Relaxed structures from a DFT study of interstitial C near the interface of SiO2 on the polar faces of 4H-SiC

They can include metastable forms and reference structures, such as a clean host or a free molecule. Learned potentials proposed many of the starting structures, and made any amorphous part.

A periodic cell (C92H8O63Si120, charge +1, net moment 1 μB), relaxed in HSE06:
283
Lattice="11.0972 0 0 -0.4268 11.089 0 -0.8096 0.6209 25.9901" pbc="T T T"
C 4.069 4.631 0.512
C 4.947 1.627 0.652
C 0.971 5.287 0.742
C 6.164 6.861 0.719
C 3.175 7.618 0.654
C 8.29 9.019 0.741
C 10.86 0.104 0.786
C 7.965 1.037 0.759
C 1.894 2.374 0.769
C 10.017 3.039 0.806
C 7.037 3.884 0.797
C 9.185 6.056 0.826
C 0.19 8.283 0.823
C 5.311 9.809 0.792
C 2.328 10.553 0.768
Si 3.635 2.893 1.238
Si 2.755 5.844 1.184
Si 5.743 5.126 1.308
Si 7.039 10.319 1.287
Si 1.469 0.656 1.393
Si 6.602 2.171 1.372
Si 0.611 3.567 1.402
Si 8.739 4.31 1.411
Si -0.222 6.577 1.449
Si 7.861 7.312 1.374
Si 4.882 8.081 1.35
Si 1.901 8.814 1.361
Si 9.994 9.493 1.405
Si 4.043 11.039 1.371
Si 9.638 1.355 1.519
C 2.751 5.841 3.131
C 3.623 2.898 3.165
C 5.728 5.112 3.204
C 7.876 7.317 3.25
C 4.879 8.072 3.228
C 1.907 8.806 3.244
C 7.035 10.311 3.202
C 4.037 11.036 3.247
C 1.472 0.667 3.269
C 9.603 1.385 3.348
C 6.594 2.151 3.252
C 0.62 3.605 3.275
C 8.736 4.354 3.277
C -0.222 6.57 3.3
C 10.004 9.521 3.278
Si 5.309 3.389 3.848
Si 2.343 4.125 3.824
Si 4.448 6.342 3.828
Si 6.592 8.572 3.844
Si 6.171 0.429 3.868
Si 3.188 1.18 3.859
Si 0.212 1.893 3.929
Si 8.298 2.632 3.899
Si 10.446 4.843 3.899
Si 7.437 5.593 3.863
Si 1.498 7.072 3.856
Si 9.582 7.803 3.898
Si 3.608 9.308 3.871
Si 0.621 10.027 3.89
Si 8.725 10.748 3.909
C 5.309 3.388 5.745
C 2.342 4.131 5.734
C 4.45 6.35 5.729
C 1.491 7.079 5.749
C 6.586 8.571 5.74
C 6.167 0.422 5.757
C 3.183 1.179 5.76
C 0.199 1.902 5.799
C 8.293 2.637 5.775
C 10.44 4.855 5.774
C 7.438 5.601 5.75
C 9.581 7.812 5.776
C 3.605 9.31 5.763
C 0.619 10.035 5.78
C 8.72 10.758 5.785
Si 1.48 0.675 6.4
Si 9.575 1.401 6.383
Si 6.58 2.145 6.374
Si 3.61 2.9 6.383
Si 0.638 3.635 6.376
Si 8.723 4.368 6.371
Si 5.725 5.119 6.359
Si 2.76 5.851 6.379
Si -0.219 6.585 6.368
Si 7.859 7.334 6.362
Si 4.881 8.074 6.37
Si 1.905 8.804 6.388
Si 10.007 9.537 6.398
Si 7.01 10.283 6.395
Si 4.034 11.033 6.388
C 8.723 4.372 8.247
C 5.719 5.127 8.241
C -0.218 6.597 8.243
C 7.854 7.346 8.237
C 1.474 0.683 8.289
C 9.568 1.404 8.254
C 6.572 2.14 8.255
C 3.607 2.9 8.281
C 0.639 3.643 8.253
C 2.755 5.857 8.275
C 4.88 8.077 8.266
C 1.902 8.81 8.278
C 10.004 9.547 8.281
C 7.005 10.291 8.285
C 4.028 11.034 8.285
Si 10.031 3.122 8.835
Si 6.982 3.872 8.827
Si 9.155 6.131 8.817
Si 7.862 0.931 8.903
Si 4.874 1.666 8.93
Si 1.903 2.416 8.91
Si 4.027 4.624 8.909
Si 1.048 5.364 8.898
Si 6.156 6.846 8.885
Si 3.183 7.581 8.911
Si 0.192 8.315 8.894
Si 8.287 9.06 8.897
Si 5.301 9.797 8.918
Si 2.325 10.536 8.907
Si -0.672 11.28 8.895
C 10.039 3.115 10.694
C 6.969 3.867 10.678
C 9.152 6.143 10.665
C 7.857 0.938 10.809
C 1.895 2.431 10.815
C 4.028 4.631 10.816
C 1.046 5.371 10.803
C 6.155 6.849 10.785
C 3.185 7.59 10.821
C 0.184 8.317 10.785
C 8.282 9.064 10.793
C 5.297 9.802 10.827
C 2.317 10.543 10.797
C -0.682 11.294 10.786
C 4.866 1.67 10.86
Si 8.719 4.376 11.074
Si 1.46 0.696 11.379
Si 9.561 1.444 11.415
Si 6.591 2.184 11.435
Si 0.593 3.655 11.419
Si 5.76 5.112 11.381
Si 2.757 5.866 11.443
Si -0.268 6.583 11.381
Si 7.872 7.318 11.381
Si 1.886 8.82 11.408
Si 9.999 9.562 11.377
Si 7.007 10.299 11.432
Si 3.588 2.925 11.477
Si 4.892 8.079 11.463
Si 4.011 11.02 11.467
C 8.721 4.366 12.798
C 1.456 0.707 13.246
C 9.997 9.58 13.249
C 5.805 5.102 13.266
C -0.296 6.556 13.284
C 7.889 7.29 13.281
C 1.864 8.824 13.291
C 7.005 10.302 13.329
C 9.544 1.473 13.375
C 6.602 2.2 13.37
C 3.564 2.954 13.438
C 0.55 3.673 13.361
C 2.777 5.888 13.354
C 4.908 8.08 13.417
C 4.003 11.009 13.402
Si 8.335 2.907 13.846
Si 10.175 4.82 13.82
Si 7.625 5.458 13.782
Si 9.585 7.834 13.832
Si 0.591 10.066 13.846
Si 3.15 1.19 13.92
Si 0.17 1.932 13.866
Si 5.329 3.435 13.944
Si 4.551 6.319 13.927
Si 1.407 7.093 13.882
Si 8.713 10.797 13.915
Si 6.158 0.456 13.958
Si 2.23 4.228 14.019
Si 6.659 8.548 13.964
Si 3.543 9.246 14.022
C 8.711 4.42 15.116
H 1.246 7.17 15.329
O 0.301 1.764 15.53
O 9.552 7.97 15.464
O 0.614 10.278 15.515
O 6.045 0.478 15.58
O 2.896 1.117 15.574
O 5.457 3.622 15.582
O 1.981 4.523 15.644
O 4.811 6.179 15.561
O 7.005 8.58 15.597
O 8.738 10.535 15.555
O 3.302 9.002 15.657
Si 1.409 0.679 16.011
Si 8.503 9.02 16.127
H 8.699 4.455 16.201
Si 5.175 4.91 16.517
H 10.27 1.732 16.93
Si 6.248 0.723 17.143
Si 2.383 5.19 17.072
O 2.404 6.816 17.092
Si 3.072 8.288 17.092
O 7.474 1.754 17.344
O 3.858 4.637 17.409
O 6.28 5.157 17.666
O 8.8 8.932 17.701
O 4.912 1.368 17.818
O 10.056 1.489 17.844
O 4.491 8.228 17.827
O 6.139 10.364 17.808
C 1.427 0.999 17.874
O 2.095 9.214 18.061
O 1.491 4.658 18.313
Si 8.655 2.116 18.38
O 8.815 3.727 18.5
Si 5.638 9.044 18.598
O 9.005 6.439 18.692
O 1.708 0.466 18.91
Si 8.397 7.927 18.903
O 6.784 7.96 18.904
Si 4.553 2.144 19.199
O 3.048 2.721 19.214
Si 5.926 4.904 19.265
Si 1.577 9.887 19.405
O 5.583 3.331 19.484
Si 8.762 5.03 19.471
Si 1.926 3.799 19.628
O 8.262 1.415 19.778
H 4.862 5.771 19.759
O 0.09 9.587 19.829
O 5.066 9.563 20.001
O 7.283 5.149 20.109
O 0.608 3.023 20.163
O 8.908 8.518 20.313
O 4.652 1.027 20.352
O 9.845 4.827 20.64
O 2.614 10.063 20.602
O 2.47 4.739 20.849
Si 4.164 10.584 20.828
Si 9.986 9.522 20.944
Si 8.749 1.144 21.292
Si -0.435 3.586 21.286
O 9.288 10.927 21.289
O 9.656 2.415 21.715
O 1.053 6.718 21.793
O 7.431 0.962 22.226
Si 1.697 5.274 22.179
O -0.394 8.937 22.249
O 4.742 10.572 22.314
O 0.491 4.203 22.476
Si 0.169 7.563 22.857
Si 5.741 11.553 23.141
O 9.964 6.675 23.231
O 2.58 5.521 23.502
O 5.245 1.585 23.8
O 8.805 4.416 24.131
O 1.133 7.865 24.116
O 4.122 3.698 24.234
O 9.719 1.994 24.335
O 5.106 5.994 24.333
O 3.927 8.164 24.296
O 6.661 8.288 24.301
O 2.357 10.082 24.333
O 0.018 11.278 24.344
O 2.67 1.552 24.368
O 8.766 10.325 24.375
O 6.269 10.742 24.409
Si 9.563 5.817 24.525
Si 3.708 5.177 24.623
Si 4.107 2.2 24.756
Si 5.324 7.519 24.847
Si 2.437 8.541 24.803
Si 7.357 9.666 24.891
Si 1.516 11.312 24.919
Si 9.648 11.61 24.92
Si 8.781 3.091 25.084
O -0.116 5.636 25.328
O 7.418 2.148 25.374
O 8.527 6.731 25.377
H 0.997 3.004 25.666
H 6.261 4.493 25.693
H -0.645 8.867 25.719
H 4.469 10.436 25.69

A periodic cell (C92H8O63Si120), relaxed in HSE06:
283
Lattice="11.0972 0 0 -0.4268 11.089 0 -0.8096 0.6209 25.9901" pbc="T T T"
C 4.059 4.635 0.523
C 3.166 7.623 0.65
C 7.96 1.044 0.746
C 4.933 1.634 0.651
C 0.962 5.296 0.736
C 6.154 6.863 0.717
C 8.277 9.023 0.729
C 10.85 0.107 0.782
C 1.885 2.378 0.77
C 10.01 3.046 0.803
C 7.028 3.888 0.792
C 9.176 6.061 0.824
C 0.18 8.285 0.821
C 5.302 9.812 0.792
C 2.316 10.557 0.77
Si 3.626 2.896 1.242
Si 2.746 5.849 1.183
Si 5.734 5.128 1.307
Si 4.873 8.084 1.346
Si 7.031 10.322 1.28
Si 1.458 0.658 1.391
Si 6.593 2.173 1.362
Si 0.603 3.574 1.396
Si 8.732 4.313 1.406
Si -0.231 6.58 1.448
Si 7.85 7.316 1.368
Si 1.892 8.816 1.358
Si 9.982 9.495 1.396
Si 4.032 11.041 1.367
Si 9.63 1.359 1.51
C 2.744 5.838 3.131
C 6.588 2.147 3.244
C 3.616 2.894 3.166
C 5.723 5.108 3.203
C 7.87 7.314 3.245
C 4.873 8.068 3.225
C 1.9 8.802 3.241
C 7.029 10.308 3.197
C 4.031 11.033 3.244
C 1.465 0.663 3.267
C 9.597 1.382 3.341
C 0.615 3.603 3.27
C 8.73 4.351 3.273
C -0.228 6.566 3.298
C 9.996 9.516 3.271
Si 5.304 3.383 3.846
Si 2.337 4.12 3.824
Si 4.442 6.337 3.827
Si 6.586 8.568 3.84
Si 6.166 0.424 3.863
Si 3.181 1.175 3.858
Si 0.206 1.89 3.924
Si 8.292 2.627 3.894
Si 10.44 4.838 3.896
Si 7.432 5.589 3.86
Si 1.492 7.067 3.854
Si 9.576 7.798 3.894
Si 3.602 9.303 3.868
Si 0.614 10.022 3.886
Si 8.72 10.745 3.903
C 5.306 3.375 5.742
C 2.338 4.119 5.731
C 7.435 5.59 5.747
C 4.447 6.338 5.727
C 1.488 7.067 5.746
C 6.583 8.56 5.735
C 6.163 0.411 5.751
C 3.179 1.167 5.757
C 0.195 1.891 5.794
C 8.289 2.626 5.77
C 10.437 4.843 5.77
C 9.578 7.8 5.771
C 3.602 9.299 5.758
C 0.616 10.024 5.775
C 8.717 10.748 5.779
Si 1.477 0.663 6.399
Si 9.571 1.389 6.381
Si 6.578 2.132 6.373
Si 3.607 2.887 6.383
Si 0.635 3.623 6.376
Si 8.721 4.355 6.37
Si 5.722 5.106 6.357
Si 2.757 5.838 6.379
Si -0.222 6.572 6.367
Si 7.857 7.322 6.359
Si 4.878 8.061 6.367
Si 1.902 8.791 6.385
Si 10.004 9.525 6.395
Si 7.008 10.272 6.391
Si 4.031 11.021 6.386
C 9.568 1.386 8.248
C 0.639 3.624 8.25
C 8.723 4.353 8.244
C 5.718 5.107 8.238
C -0.219 6.576 8.239
C 7.853 7.327 8.231
C 1.473 0.665 8.284
C 6.572 2.121 8.252
C 3.607 2.88 8.278
C 2.753 5.835 8.272
C 4.88 8.058 8.259
C 1.901 8.79 8.272
C 10.003 9.528 8.274
C 7.005 10.274 8.278
C 4.028 11.015 8.279
Si 10.033 3.101 8.838
Si 6.983 3.852 8.828
Si 9.155 6.111 8.817
Si 7.864 0.912 8.904
Si 4.874 1.646 8.932
Si 1.903 2.397 8.913
Si 4.026 4.603 8.911
Si 1.047 5.342 8.902
Si 6.156 6.825 8.882
Si 3.183 7.558 8.908
Si 0.191 8.294 8.89
Si 8.286 9.04 8.893
Si 5.301 9.777 8.913
Si 2.326 10.516 8.903
Si -0.673 11.26 8.892
C 10.045 3.09 10.695
C 6.973 3.841 10.675
C 9.154 6.117 10.662
C 7.864 0.915 10.808
C 1.899 2.405 10.814
C 4.03 4.603 10.814
C 1.046 5.339 10.807
C 6.156 6.823 10.777
C 3.188 7.557 10.811
C 0.186 8.288 10.776
C 8.28 9.038 10.783
C 5.3 9.775 10.815
C 2.321 10.514 10.786
C -0.681 11.267 10.776
C 4.869 1.643 10.858
Si 8.723 4.349 11.077
Si 1.462 0.666 11.375
Si 9.572 1.419 11.425
Si 6.594 2.156 11.439
Si 0.597 3.62 11.441
Si 5.762 5.085 11.379
Si 2.757 5.835 11.448
Si -0.265 6.555 11.385
Si 7.872 7.292 11.378
Si 1.892 8.788 11.399
Si 9.999 9.534 11.367
Si 7.007 10.274 11.43
Si 3.59 2.897 11.488
Si 4.893 8.053 11.458
Si 4.014 10.988 11.466
C 8.729 4.333 12.799
C 1.461 0.665 13.224
C 9.996 9.546 13.227
C 5.808 5.073 13.257
C -0.293 6.524 13.284
C 7.89 7.26 13.272
C 1.873 8.78 13.269
C 7.005 10.276 13.321
C 9.562 1.445 13.382
C 6.609 2.169 13.369
C 3.57 2.915 13.447
C 0.557 3.626 13.39
C 2.777 5.849 13.354
C 4.911 8.048 13.401
C 4.01 10.968 13.387
Si 10.183 4.784 13.828
Si 7.628 5.427 13.779
Si 9.586 7.806 13.825
Si 0.599 10.023 13.821
Si 3.148 1.137 13.919
Si 0.199 1.869 13.924
Si 8.345 2.873 13.85
Si 5.338 3.406 13.947
Si 4.549 6.29 13.915
Si 1.413 7.061 13.885
Si 8.72 10.77 13.9
Si 6.154 0.427 13.964
Si 2.238 4.19 14.05
Si 6.658 8.521 13.956
Si 3.543 9.205 14.027
C 8.712 4.393 15.115
H 1.262 7.135 15.333
O 2.919 1 15.54
O 4.798 6.155 15.542
O 9.539 7.944 15.454
O 0.63 10.161 15.464
O 8.738 10.516 15.53
O 6.026 0.465 15.584
O 0.362 1.638 15.564
O 5.502 3.617 15.576
O 6.999 8.565 15.585
O 3.312 8.928 15.648
O 2.004 4.486 15.674
Si 1.46 0.518 16.092
Si 8.499 9.01 16.108
H 8.697 4.429 16.2
Si 5.199 4.906 16.506
H 10.334 1.778 17.082
Si 2.42 5.127 17.121
O 2.439 6.752 17.11
Si 3.079 8.247 17.118
Si 6.173 0.748 17.156
O 7.367 1.809 17.364
O 3.908 4.57 17.41
O 6.306 5.263 17.622
O 8.797 8.968 17.672
O 4.832 1.413 17.81
O 4.533 8.186 17.802
O 6.062 10.399 17.846
O 9.91 1.477 17.894
C 1.61 0.621 17.958
O 2.122 9.158 18.074
O 1.436 1.788 18.237
Si 8.56 2.174 18.391
O 1.58 4.588 18.39
O 8.764 3.79 18.492
Si 5.611 9.047 18.622
O 9.034 6.502 18.684
Si 8.43 7.994 18.905
O 6.817 8.032 18.955
Si 1.57 10.252 19.142
Si 4.679 2.199 19.235
Si 5.965 4.98 19.221
O 5.738 3.387 19.368
Si 8.767 5.095 19.459
O 3.229 2.776 19.569
Si 1.964 3.748 19.74
H 4.852 5.779 19.724
O 8.169 1.51 19.813
O 0.13 9.915 19.776
O 4.978 9.506 20.022
O 7.292 5.276 20.097
O 5.048 1.086 20.335
O 0.623 3.042 20.317
O 9.017 8.62 20.261
O 2.61 10.494 20.375
O 9.848 4.877 20.627
Si 4.183 10.686 20.756
O 2.43 4.784 20.934
Si 10.059 9.685 20.871
Si 8.701 1.218 21.301
Si -0.471 3.648 21.341
O 9.26 11.02 21.296
O 9.574 2.507 21.754
O 1.033 6.784 21.817
Si 1.642 5.335 22.228
O -0.35 9.041 22.181
O 7.406 0.989 22.265
O 4.667 10.614 22.291
O 0.403 4.306 22.557
Si 0.143 7.666 22.832
Si 5.692 11.561 23.122
O 9.934 6.786 23.244
O 2.525 5.579 23.564
O 5.222 1.596 23.824
O 8.814 4.449 24.13
O 1.09 7.949 24.117
O 4.072 3.713 24.227
O 9.742 2.018 24.344
O 5.086 5.994 24.339
O 3.913 8.167 24.295
O 6.649 8.283 24.299
O 2.631 1.576 24.378
O 2.386 10.114 24.352
O 8.734 10.351 24.37
O 6.217 10.726 24.387
O 0.004 11.258 24.352
Si 9.566 5.863 24.505
Si 3.677 5.192 24.632
Si 4.075 2.216 24.753
Si 5.309 7.521 24.841
Si 2.425 8.562 24.796
Si 7.328 9.678 24.874
Si 1.503 11.32 24.919
Si 9.636 11.62 24.913
Si 8.787 3.113 25.073
O -0.12 5.664 25.319
O 7.43 2.153 25.363
O 8.519 6.747 25.381
H 0.992 3.007 25.666
H 6.251 4.499 25.688
H -0.65 8.865 25.717
H 4.459 10.44 25.69

A periodic cell (C92H8O63Si120, charge -1, net moment 1 μB), relaxed in HSE06:
283
Lattice="11.0972 0 0 -0.4268 11.089 0 -0.8096 0.6209 25.9901" pbc="T T T"
C 4.049 4.627 0.486
C 3.163 7.616 0.632
C 7.959 1.037 0.741
C 4.93 1.623 0.657
C 0.963 5.289 0.731
C 6.152 6.854 0.704
C 8.277 9.014 0.726
C 10.848 0.1 0.784
C 1.88 2.372 0.766
C 10.008 3.04 0.805
C 7.027 3.881 0.781
C 9.181 6.056 0.811
C 0.18 8.28 0.813
C 5.299 9.808 0.791
C 2.315 10.553 0.768
Si 3.623 2.893 1.228
Si 2.747 5.842 1.167
Si 5.725 5.12 1.282
Si 4.87 8.076 1.333
Si 1.893 8.81 1.347
Si 7.031 10.316 1.273
Si 1.456 0.653 1.388
Si 6.591 2.167 1.357
Si 0.602 3.57 1.393
Si 8.731 4.31 1.395
Si -0.23 6.575 1.441
Si 7.849 7.307 1.357
Si 9.981 9.488 1.392
Si 4.03 11.036 1.369
Si 9.63 1.354 1.508
C 2.747 5.837 3.121
C 6.59 2.147 3.24
C 3.616 2.894 3.158
C 5.721 5.106 3.188
C 7.871 7.311 3.236
C 4.874 8.066 3.216
C 1.902 8.8 3.234
C 7.03 10.307 3.192
C 4.032 11.031 3.245
C 1.466 0.663 3.265
C 9.598 1.381 3.339
C 0.615 3.602 3.268
C 8.73 4.352 3.265
C -0.225 6.566 3.292
C 9.997 9.514 3.268
Si 5.305 3.384 3.838
Si 2.339 4.121 3.818
Si 4.444 6.336 3.818
Si 1.495 7.066 3.848
Si 6.588 8.567 3.833
Si 6.168 0.424 3.861
Si 3.182 1.176 3.855
Si 0.207 1.89 3.922
Si 8.294 2.628 3.89
Si 10.441 4.839 3.891
Si 7.431 5.588 3.851
Si 9.577 7.797 3.889
Si 3.604 9.302 3.864
Si 0.617 10.021 3.882
Si 8.722 10.744 3.9
C 6.168 0.416 5.749
C 5.31 3.381 5.736
C 2.342 4.125 5.726
C 7.437 5.594 5.74
C 4.451 6.342 5.72
C 1.492 7.071 5.74
C 6.587 8.565 5.729
C 3.183 1.173 5.753
C 0.198 1.895 5.791
C 8.293 2.631 5.766
C 10.439 4.848 5.765
C 9.581 7.805 5.766
C 3.605 9.303 5.755
C 0.62 10.027 5.771
C 8.721 10.752 5.776
Si 1.48 0.668 6.398
Si 9.575 1.395 6.38
Si 6.582 2.138 6.372
Si 3.611 2.893 6.38
Si 0.638 3.629 6.373
Si 8.723 4.361 6.367
Si 5.726 5.111 6.355
Si 2.761 5.844 6.376
Si -0.218 6.578 6.364
Si 7.86 7.327 6.357
Si 4.882 8.066 6.365
Si 1.906 8.796 6.384
Si 10.008 9.53 6.394
Si 7.012 10.277 6.392
Si 4.035 11.026 6.385
C 9.573 1.396 8.246
C 6.578 2.131 8.25
C 0.643 3.634 8.245
C 8.728 4.363 8.24
C 5.724 5.117 8.233
C -0.213 6.587 8.235
C 7.859 7.337 8.229
C 1.479 0.674 8.28
C 3.613 2.891 8.273
C 2.759 5.847 8.268
C 4.885 8.068 8.256
C 1.906 8.8 8.268
C 10.009 9.538 8.272
C 7.012 10.284 8.277
C 4.035 11.025 8.276
Si 10.038 3.112 8.838
Si 6.988 3.862 8.829
Si 9.161 6.121 8.816
Si 7.87 0.923 8.908
Si 4.88 1.657 8.934
Si 1.909 2.408 8.912
Si 4.032 4.614 8.91
Si 1.052 5.354 8.9
Si 6.162 6.836 8.884
Si 3.188 7.571 8.911
Si 0.197 8.306 8.894
Si 8.294 9.051 8.897
Si 5.307 9.788 8.916
Si 2.333 10.526 8.904
Si -0.667 11.271 8.895
C 10.051 3.104 10.692
C 6.979 3.855 10.675
C 9.162 6.13 10.66
C 7.872 0.931 10.81
C 1.907 2.422 10.805
C 4.037 4.62 10.808
C 1.053 5.357 10.798
C 6.164 6.838 10.776
C 3.193 7.578 10.811
C 0.194 8.305 10.778
C 8.294 9.054 10.786
C 5.309 9.79 10.813
C 2.33 10.53 10.783
C -0.672 11.283 10.775
C 4.877 1.658 10.857
Si 8.73 4.363 11.081
Si 1.472 0.683 11.377
Si 9.582 1.434 11.437
Si 6.602 2.171 11.448
Si 0.605 3.639 11.438
Si 5.769 5.101 11.385
Si 2.764 5.854 11.446
Si -0.257 6.571 11.387
Si 7.881 7.307 11.38
Si 1.897 8.81 11.414
Si 10.014 9.554 11.384
Si 7.018 10.289 11.435
Si 3.596 2.915 11.489
Si 4.9 8.069 11.463
Si 4.023 11.003 11.473
C 8.734 4.349 12.801
C 1.477 0.69 13.212
C 10.018 9.572 13.246
C 5.816 5.092 13.261
C 2.784 5.873 13.342
C -0.284 6.543 13.282
C 7.902 7.278 13.269
C 1.875 8.811 13.284
C 7.019 10.291 13.319
C 9.578 1.464 13.39
C 6.617 2.187 13.378
C 3.577 2.941 13.434
C 0.565 3.653 13.368
C 4.919 8.066 13.402
C 4.021 10.986 13.386
Si 10.194 4.801 13.826
Si 7.638 5.444 13.784
Si 9.599 7.828 13.828
Si 3.157 1.161 13.922
Si 0.227 1.898 13.933
Si 8.359 2.889 13.862
Si 4.551 6.308 13.92
Si 1.422 7.085 13.886
Si 0.619 10.075 13.873
Si 8.733 10.79 13.916
Si 6.165 0.438 13.97
Si 5.338 3.425 13.954
Si 2.239 4.217 14.046
Si 6.667 8.536 13.954
Si 3.548 9.223 14.042
C 8.724 4.412 15.117
H 1.27 7.149 15.334
O 2.963 1.045 15.532
O 0.445 1.734 15.54
O 4.78 6.168 15.544
O 9.549 7.952 15.455
O 0.666 10.269 15.505
O 8.734 10.517 15.538
O 6.06 0.443 15.585
O 5.477 3.636 15.582
O 7.004 8.563 15.579
O 1.996 4.543 15.65
O 3.313 8.921 15.651
Si 8.501 9.012 16.114
Si 1.502 0.636 16.179
H 8.716 4.44 16.202
Si 5.152 4.918 16.522
Si 2.357 5.145 17.141
O 2.374 6.783 17.147
Si 3.023 8.284 17.143
Si 6.204 0.715 17.164
O 7.429 1.737 17.366
O 3.855 4.595 17.415
O 6.259 5.263 17.638
O 8.781 8.943 17.675
O 4.877 1.404 17.794
O 4.481 8.177 17.825
O 9.931 1.505 17.865
O 6.05 10.356 17.852
C 1.661 0.795 17.994
H -0.291 1.903 18.043
O 2.087 9.27 18.034
O 1.339 2.071 18.249
O 1.491 4.539 18.343
Si 8.589 2.146 18.412
O 8.728 3.772 18.53
Si 5.583 9.017 18.637
O 9.005 6.482 18.719
Si 8.416 7.981 18.918
O 6.801 8.012 18.966
Si 1.548 10.421 19.081
Si 4.681 2.14 19.24
Si 5.908 4.964 19.235
O 5.694 3.373 19.37
Si 1.78 3.38 19.515
Si 8.717 5.077 19.493
O 3.221 2.614 19.618
H 4.796 5.762 19.74
O 8.147 1.477 19.829
O 0.138 9.993 19.77
O 4.959 9.457 20.046
O 7.235 5.27 20.112
O 9.028 8.635 20.25
O 5.138 1.028 20.316
O 0.41 2.886 20.297
O 2.601 10.54 20.343
O 9.771 4.852 20.682
Si 4.166 10.666 20.74
O 2.249 4.52 20.788
Si 10.091 9.691 20.854
Si 8.666 1.172 21.315
O 9.266 11 21.34
Si -0.564 3.59 21.364
O 9.445 2.495 21.83
O 1.048 6.67 21.754
Si 1.622 5.172 22.093
O -0.294 8.981 22.128
O 7.371 0.897 22.268
O 4.602 10.578 22.296
O 0.347 4.228 22.56
Si 0.197 7.592 22.759
Si 5.653 11.497 23.116
O 9.967 6.762 23.226
O 2.549 5.436 23.43
O 5.211 1.535 23.846
O 8.805 4.452 24.142
O 1.151 7.882 24.05
O 4.161 3.689 24.255
O 5.066 5.996 24.307
O 3.931 8.188 24.287
O 6.672 8.249 24.299
O 2.365 10.105 24.346
O 2.624 1.582 24.389
O 9.757 2.022 24.364
O 8.723 10.354 24.372
O 6.186 10.672 24.39
O -0.002 11.248 24.355
Si 9.589 5.856 24.489
Si 3.666 5.163 24.561
Si 4.082 2.193 24.761
Si 5.311 7.511 24.825
Si 2.429 8.55 24.768
Si 7.327 9.658 24.868
Si 1.497 11.318 24.915
Si 9.632 11.616 24.913
Si 8.787 3.111 25.072
O -0.105 5.643 25.317
O 7.433 2.143 25.359
O 8.559 6.758 25.372
H 0.984 3.003 25.663
H 6.246 4.485 25.677
H -0.652 8.859 25.709
H 4.456 10.44 25.689
